Relaxed crystal structures

ZrTiO3 (P-1), relaxed in r2SCAN+U:
{"group": "P-1", "cell": {"a": 5.381, "b": 5.432, "c": 5.706, "alpha": 61.77, "beta": 62.21, "gamma": 60.95}, "sites": [["Zr", "2i", 0.1451, 0.1496, 0.0637], ["Ti", "2i", 0.3487, 0.3494, 0.4555], ["O", "2i", 0.0513, 0.7611, 0.2475], ["O", "2i", 0.2411, 0.5547, 0.7609], ["O", "2i", 0.4494, 0.0412, 0.2453]]}

ZrTiO3 (Ibca), relaxed in r2SCAN+U:
{"group": "Ibca", "cell": {"a": 10.032, "b": 9.93, "c": 9.989}, "sites": [["Ti", "8b", 0.25, 0.25, 0.25], ["Ti", "8c", 0.9667, 0, 0.25], ["Zr", "8d", 0.25, 0.9662, 0], ["Zr", "8e", 0, 0.25, 0.9634], ["O", "16f", 0.3907, 0.1569, 0.3837], ["O", "16f", 0.3815, 0.398, 0.1432], ["O", "16f", 0.1526, 0.3775, 0.3996]]}

ZrTiO3 (Pca21), relaxed in r2SCAN+U:
{"group": "Pca2_1", "cell": {"a": 9.839, "b": 9.839, "c": 9.795}, "sites": [["Zr", "4a", 0.0187, 0.0101, 0], ["Zr", "4a", 0.0224, 0.5172, 0.4694], ["Zr", "4a", 0.2343, 0.2643, 0.0108], ["Zr", "4a", 0.2388, 0.7677, 0.4626], ["Ti", "4a", 0.0155, 0.2316, 0.7567], ["Ti", "4a", 0.0235, 0.737, 0.7101], ["Ti", "4a", 0.234, 0.4882, 0.748], ["Ti", "4a", 0.2353, 0.9838, 0.7193], ["O", "4a", 0.1037, 0.8749, 0.8414], ["O", "4a", 0.1101, 0.3725, 0.6344], ["O", "4a", 0.1153, 0.1275, 0.1493], ["O", "4a", 0.1175, 0.6078, 0.8724], ["O", "4a", 0.1193, 0.4119, 0.1136], ["O", "4a", 0.1226, 0.9136, 0.36], ["O", "4a", 0.1262, 0.6313, 0.3189], ["O", "4a", 0.1273, 0.1096, 0.5892], ["O", "4a", 0.1354, 0.8525, 0.1062], ["O", "4a", 0.1556, 0.3686, 0.3691], ["O", "4a", 0.1622, 0.1302, 0.861], ["O", "4a", 0.1687, 0.6239, 0.6034]]}

ZrTiO3 (P212121), relaxed in r2SCAN+U:
{"group": "P2_12_12_1", "cell": {"a": 9.82, "b": 9.924, "c": 9.928}, "sites": [["Zr", "4a", 0.0165, 0.0136, 0.0121], ["Zr", "4a", 0.0174, 0.241, 0.2779], ["Zr", "4a", 0.219, 0.9807, 0.736], ["Zr", "4a", 0.2375, 0.2783, 0.0159], ["Ti", "4a", 0.0016, 0.2466, 0.7807], ["Ti", "4a", 0.0057, 0.5087, 0.9944], ["Ti", "4a", 0.2204, 0.5098, 0.2509], ["Ti", "4a", 0.2481, 0.7792, 0.002], ["O", "4a", 0.0873, 0.3764, 0.1295], ["O", "4a", 0.0884, 0.8676, 0.8716], ["O", "4a", 0.0937, 0.1306, 0.6301], ["O", "4a", 0.1026, 0.6516, 0.3725], ["O", "4a", 0.125, 0.8686, 0.5837], ["O", "4a", 0.1261, 0.8959, 0.1544], ["O", "4a", 0.1285, 0.0893, 0.3693], ["O", "4a", 0.134, 0.5872, 0.6332], ["O", "4a", 0.1373, 0.4057, 0.8653], ["O", "4a", 0.1406, 0.6292, 0.1065], ["O", "4a", 0.1416, 0.3775, 0.3971], ["O", "4a", 0.1553, 0.1275, 0.8925]]}

ZrTiO3 (Cc), relaxed in r2SCAN+U:
{"group": "Cc", "cell": {"a": 14.071, "b": 9.878, "c": 9.912, "beta": 135.28}, "sites": [["Zr", "4a", 0.236, 0.9903, 0.472], ["Zr", "4a", 0.0026, 0.98, 0.9853], ["Zr", "4a", 0.9625, 0.7626, 0.2169], ["Zr", "4a", 0.2175, 0.7183, 0.241], ["Ti", "4a", 0.2394, 0.4875, 0.5085], ["Ti", "4a", -0.0073, 0.4874, 0.0341], ["Ti", "4a", 0.0197, 0.7386, 0.774], ["Ti", "4a", 0.2438, 0.2211, 0.2544], ["O", "4a", 0.3415, 0.6184, 0.7407], ["O", "4a", 0.1527, 0.3704, 0.2837], ["O", "4a", 0.0992, 0.4003, 0.4952], ["O", "4a", 0.3654, 0.5885, 0.4982], ["O", "4a", 0.1137, 0.6321, 0.2995], ["O", "4a", 0.3731, 0.3477, 0.7414], ["O", "4a", 0.1517, 0.1329, 0.5338], ["O", "4a", 0.3836, 0.8973, 0.7584], ["O", "4a", 0.3685, 0.1433, 0.5398], ["O", "4a", 0.3518, 0.8605, 0.4597], ["O", "4a", 0.0829, 0.1051, 0.2147], ["O", "4a", 0.1091, 0.8681, 0.4711]]}

ZrTiO3 (C2), relaxed in r2SCAN+U:
{"group": "C2", "cell": {"a": 9.198, "b": 5.334, "c": 5.932, "beta": 123.52}, "sites": [["Zr", "4c", 0.0934, 0, 0.3003], ["Ti", "4c", 0.0927, 0.5026, 0.7984], ["O", "2a", 0, 0.6978, 0], ["O", "2b", 0, 0.812, 0.5], ["O", "4c", 0.1531, 0.1451, 0.016], ["O", "4c", 0.156, 0.3449, 0.5111]]}

ZrTiO3 (Pbca), relaxed in r2SCAN+U:
{"group": "Pbca", "cell": {"a": 9.884, "b": 9.908, "c": 9.799}, "sites": [["Zr", "8c", 0.2329, 0.2345, 0.2288], ["Zr", "8c", 0.9787, 0.0139, 0.2396], ["Ti", "8c", 0.23, 0.9839, 0.0143], ["Ti", "8c", 0.0175, 0.23, 0.985], ["O", "8c", 0.1001, 0.3574, 0.1238], ["O", "8c", 0.1216, 0.1108, 0.3577], ["O", "8c", 0.3569, 0.1168, 0.107], ["O", "8c", 0.882, 0.1598, 0.121], ["O", "8c", 0.1197, 0.8782, 0.1576], ["O", "8c", 0.1635, 0.116, 0.8788]]}

ZrTiO3 (P21), relaxed in r2SCAN+U:
{"group": "P2_1", "cell": {"a": 5.513, "b": 5.027, "c": 15.777, "beta": 91.97}, "sites": [["Zr", "2a", 0.0965, 0, 0.089], ["Zr", "2a", 0.1099, 0.4936, 0.239], ["Zr", "2a", 0.3895, 0.4227, 0.7671], ["Zr", "2a", 0.4035, 0.9184, 0.9116], ["Ti", "2a", 0.1158, 0.8705, 0.4081], ["Ti", "2a", 0.1357, 0.863, 0.5892], ["Ti", "2a", 0.368, 0.3619, 0.4105], ["Ti", "2a", 0.3835, 0.3606, 0.588], ["O", "2a", 0.1078, 0.2042, 0.3295], ["O", "2a", 0.1152, 0.7532, 0.9843], ["O", "2a", 0.1234, 0.1978, 0.5004], ["O", "2a", 0.1346, 0.2119, 0.8499], ["O", "2a", 0.1468, 0.2001, 0.679], ["O", "2a", 0.1596, 0.7106, 0.8245], ["O", "2a", 0.3408, 0.2095, 0.1757], ["O", "2a", 0.3635, 0.7019, 0.3213], ["O", "2a", 0.3643, 0.7059, 0.1497], ["O", "2a", 0.3733, 0.6969, 0.4992], ["O", "2a", 0.3847, 0.1647, 0.0158], ["O", "2a", 0.3916, 0.686, 0.6675]]}
